Relaxed structures: amorphous Co63B24Mo13

A learned potential made each cell by melting and quenching, and DFT then relaxed it at 0 K.

A cell of the glass, with its volume free (B24Co64Mo13), relaxed in r2SCAN:
101
Lattice="10.0897 0 0 0 10.0897 0 0 0 10.0897" pbc="T T T"
B 0.444 5.302 0.074
Mo 8.907 1.269 0.261
Co 8.463 8.504 0.306
Co 1.549 0.804 0.47
Co 2.545 4.438 0.514
Mo 8.345 4.352 0.575
B 6.305 1.087 0.866
Mo 4.325 2.593 1.128
Co 4.069 0.228 1.173
B 1.932 2.618 1.178
Mo 6.116 8.909 1.167
Co 5.931 4.613 1.295
Co 1.742 6.607 1.3
Co 9.468 6.547 1.502
B 5.316 6.645 1.482
Co 3.741 7.946 1.585
Co 7.311 6.606 1.845
Co 0.072 9.158 1.832
Co 0.489 4.26 1.86
Co 7.065 2.624 2.099
B 9.114 2.752 2.222
Co 7.951 0.262 2.327
Co 3.875 5.507 2.332
B 8.345 8.29 2.336
Co 0.651 1.62 2.526
Co 2.269 9.53 2.453
Co 2.528 3.492 2.83
B 1.969 5.334 2.897
B 4.848 7.298 3.133
Co 5.696 1.036 3.185
Co 4.793 3.492 3.34
Mo 8.397 4.547 3.459
Co 0.39 6.235 3.55
B 1.005 8.25 3.502
Co 6.633 8.467 3.491
Co 4.317 9.241 3.515
Co 3.23 1.379 3.594
Co 6.079 5.68 3.562
B 0.608 9.966 3.63
Co 2.741 7.17 3.742
Co 8.321 6.885 4.132
Co 8.578 1.743 4.196
Co 8.986 9.13 4.188
B 7.25 0.104 4.328
Mo 0.421 3.432 4.304
B 0.944 1.247 4.574
Co 6.605 3.391 4.596
B 3.112 3.293 4.767
Co 2.021 5.022 4.928
Co 4.38 5.199 5.034
Mo 2.431 9.522 5.121
Co 5.192 7.393 5.167
B 6.775 1.537 5.257
B 7.134 8.439 5.347
Co 0.762 7.607 5.394
Co 4.609 2.081 5.48
Co 5.538 9.946 5.503
Co 9.71 5.535 5.843
B 10.062 1.953 5.94
Co 7 5.867 5.89
Co 2.17 1.896 6.019
Co 0.18 10.027 6.1
Mo 8.399 3.483 6.347
Co 2.757 6.724 6.269
Co 8.751 7.811 6.322
Co 7.865 0.098 6.352
Co 5.652 3.994 6.61
Co 3.244 4 6.76
Co 4.035 8.539 6.767
Co 0.832 3.503 7.058
Co 6.468 8.306 7.226
Co 3.524 0.558 7.347
Co 6.443 1.88 7.276
B 0.17 6.816 7.388
B 4.368 2.457 7.491
B 5.523 10.086 7.546
Mo 4.897 6.203 7.573
Co 1.49 8.386 7.589
Co 9.124 1.523 7.739
Co 9.167 9.198 8.188
Co 1.185 0.58 8.273
Co 7.061 4.676 8.306
Co 9.488 5.02 8.279
Co 8.14 6.853 8.33
Mo 1.947 5.449 8.383
B 3.084 7.404 8.356
B 8.394 3.144 8.702
Co 2.723 2.472 8.826
Co 7.056 0.165 8.991
Co 4.916 1.299 9.141
Mo 4.683 4.098 9.081
B 6.921 8.284 9.182
Mo 4.649 8.754 9.161
B 3.107 0.431 9.363
Co 0.22 7.248 9.455
Mo 0.483 3.065 9.557
Co 6.705 2.68 9.753
Co 6.341 6.454 9.782
B 0.209 9.418 9.864
Co 3.871 6.332 10.009
Co 2.171 8.635 9.996

A cell of the glass, with its volume free (B24Co62Mo13), relaxed in r2SCAN:
99
Lattice="9.9906 0 0 0 9.9906 0 0 0 9.9906" pbc="T T T"
Co 1.115 3.912 0.157
Co 9.152 0.287 0.344
Co 2.654 9.018 0.393
Co 5.268 2.289 0.508
B 7.238 4.288 0.559
B 1.19 0.307 0.679
Mo 9.635 5.986 0.858
B 2.817 4.779 0.966
Co 1.995 6.685 0.976
Mo 6.642 0.06 1.099
Co 5.334 4.594 1.156
Co 8.261 8.031 1.21
Co 3.022 1.303 1.311
B 4.446 9.507 1.287
Co 9.004 3.657 1.4
Mo 5.652 7.325 1.618
B 8.418 1.68 1.693
Co 0.62 1.886 1.756
Co 0.673 8.602 2.044
Co 7.488 5.531 2.152
Co 6.806 2.921 2.327
Co 3.629 3.33 2.341
B 1.836 0.196 2.401
Co 1.336 4.435 2.429
Co 4.972 1.178 2.51
Co 3.579 5.825 2.504
Co 3.188 8.339 2.565
Co 8.816 9.98 2.776
B 7.262 8.681 2.876
B 9.425 5.129 3.032
Co 8.964 7.188 3.354
Co 5.356 9.057 3.425
B 1.565 2.786 3.532
Mo 5.529 4.887 3.602
Mo 1.405 6.729 3.603
Mo 9.129 2.725 3.708
B 4.487 7.222 3.722
B 1.835 9.116 3.817
Co 2.997 1.269 3.934
Co 6.63 7.004 3.947
Co 0.724 0.803 4.039
Co 6.934 1.009 3.958
Co 5.002 2.679 4.257
B 6.975 3.152 4.465
Co 2.99 4.243 4.498
Co 7.934 5.021 4.526
B 8.815 0.567 4.811
Co 0.437 4.588 4.772
Co 7.9 8.773 4.828
Co 4.846 0.457 5.138
Co 3.205 8.382 5.108
Co 0.385 8.691 5.099
Co 4.371 6.08 5.398
B 7.954 1.982 5.524
Co 1.499 2.557 5.518
B 6.508 6.022 5.68
Co 5.538 8.107 5.718
B 6.17 2.067 5.849
B 8.715 3.639 5.772
Co 9.519 6.549 5.846
Co 2.002 6.125 5.931
Co 5.87 4.084 6.173
Co 2.231 0.266 6.306
Mo 3.763 2.391 6.436
B 2.043 4.195 6.482
Mo 7.1 0.196 6.707
Mo 9.847 1.385 6.657
Co 7.558 7.513 6.799
Co 7.834 5.101 7.014
Co 0.078 4.116 7.15
Co 1.331 8.017 7.228
Co 4.471 9.668 7.218
Co 9.318 9.065 7.309
Co 3.808 4.706 7.378
Co 3.688 7.369 7.389
Co 7.849 2.721 7.478
Co 5.729 6.264 7.578
B 5.939 8.389 7.741
Co 5.621 2.02 7.971
Co 1.857 2.753 8.006
B 2.763 9.084 8.216
Co 9.205 6.617 8.31
B 8.417 0.682 8.502
Mo 1.625 5.611 8.474
Co 1.143 0.321 8.613
B 5.949 0.117 8.75
Co 6.084 4.177 8.781
Mo 3.64 0.993 9.017
Co 7.545 8.767 8.98
Co 9.738 2.296 9.126
Co 8.734 4.391 9.12
B 2.577 7.516 9.107
Co 3.524 3.499 9.55
Co 4.913 8.486 9.475
Mo 4.22 6.041 9.631
Mo 0.362 8.204 9.584
Co 7.123 6.298 9.697
B 1.689 1.947 9.856
Co 7.503 2.255 9.866

A cell of the glass, with its volume free (B24Co64Mo13), relaxed in r2SCAN:
101
Lattice="10.0789 0 0 0 10.0789 0 0 0 10.0789" pbc="T T T"
B 4.693 6.61 0.142
Co 0.732 1.972 0.214
B 7.699 9.619 0.214
Co 1.179 4.722 0.287
Co 7.878 5.585 0.284
B 5.815 9.667 0.387
Co 0.66 7.429 0.509
Co 6.715 3.128 0.662
Co 2.825 2.957 0.774
Mo 2.018 9.986 0.889
Co 4.41 1.11 0.988
Co 9.126 3.326 1.091
Co 8.608 7.818 1.239
Co 4.457 8.593 1.429
Co 6.703 1.065 1.512
Mo 4.827 4.43 1.454
B 2.691 4.836 1.638
Co 6.187 6.636 1.582
B 2.433 8.002 1.827
Mo 9.309 0.615 1.942
Co 9.55 5.517 1.87
Co 6.778 8.91 2.093
Co 3.85 6.53 2.33
Co 1.188 3.618 2.399
Co 1.585 6.297 2.491
Co 7.476 4.404 2.557
Co 0.672 8.746 2.622
B 7.93 2.341 2.7
Co 3.136 1.966 2.846
B 7.83 6.389 2.814
B 8.629 8.837 3.05
Mo 5.509 2.732 3.164
Co 5.025 0.232 3.275
Co 2.897 9.349 3.345
Co 1.161 1.092 3.503
Co 3.238 4.395 3.609
Co 5.76 5.604 3.638
Co 9.602 7.071 3.648
Co 7.43 0.448 3.739
Co 5.197 8.03 3.701
Co 9.494 3.589 3.856
B 9.006 1.596 4.054
B 1.427 3.458 4.415
Co 7.462 7.802 4.367
B 3.448 0.867 4.56
Co 7.351 2.835 4.625
Co 1.122 5.476 4.57
Co 9.603 9.575 4.665
Co 1.55 8.029 4.81
Mo 3.628 6.57 5.009
Mo 8.072 5.391 5.051
Co 5.237 1.555 5.382
Co 2.875 2.557 5.384
Co 0.258 1.971 5.496
Mo 5.064 4.187 5.515
Co 6.355 9.547 5.461
B 5.971 6.294 5.613
Co 3.914 9.23 5.582
Co 1.827 0.195 5.758
B 5.344 7.881 5.899
Co 8.173 1.013 6.055
B 8.264 8.992 6.112
Mo 9.702 7.142 6.162
B 1.752 6.413 6.353
Co 8.311 3.406 6.569
Mo 0.557 4.233 6.592
Co 2.912 4.833 6.839
B 1.799 1.923 6.909
Co 7.154 7.461 6.866
B 6.274 0.836 7.029
B 3.828 3.091 7.143
Co 10.05 9.496 7.118
Co 2.25 8.265 7.195
Co 6.634 5.133 7.253
Co 3.862 1.135 7.354
Co 5.965 2.801 7.373
Co 5.471 9.158 7.553
Mo 4.484 6.753 7.736
B 4.699 4.465 7.832
Co 8.833 5.513 7.836
B 7.597 1.738 7.899
Mo 9.818 1.898 7.996
Co 7.836 9.673 8.081
Co 1.233 6.305 8.336
Co 1.742 0.444 8.351
Co 2.091 3.066 8.53
Co 9.009 7.616 8.812
Co 7.883 3.63 8.853
B 10.011 4.063 8.921
B 1.386 8.551 9
Co 5.985 1.028 9.098
Mo 3.863 9.332 9.171
Co 4.575 2.917 9.254
Co 3.328 5.062 9.366
Co 5.846 5.102 9.417
Mo 6.549 7.777 9.435
B 3.116 1.428 9.472
Co 9.812 9.657 9.65
B 9.761 5.811 9.68
Co 8.287 1.447 9.847
Co 2.857 7.292 10.045
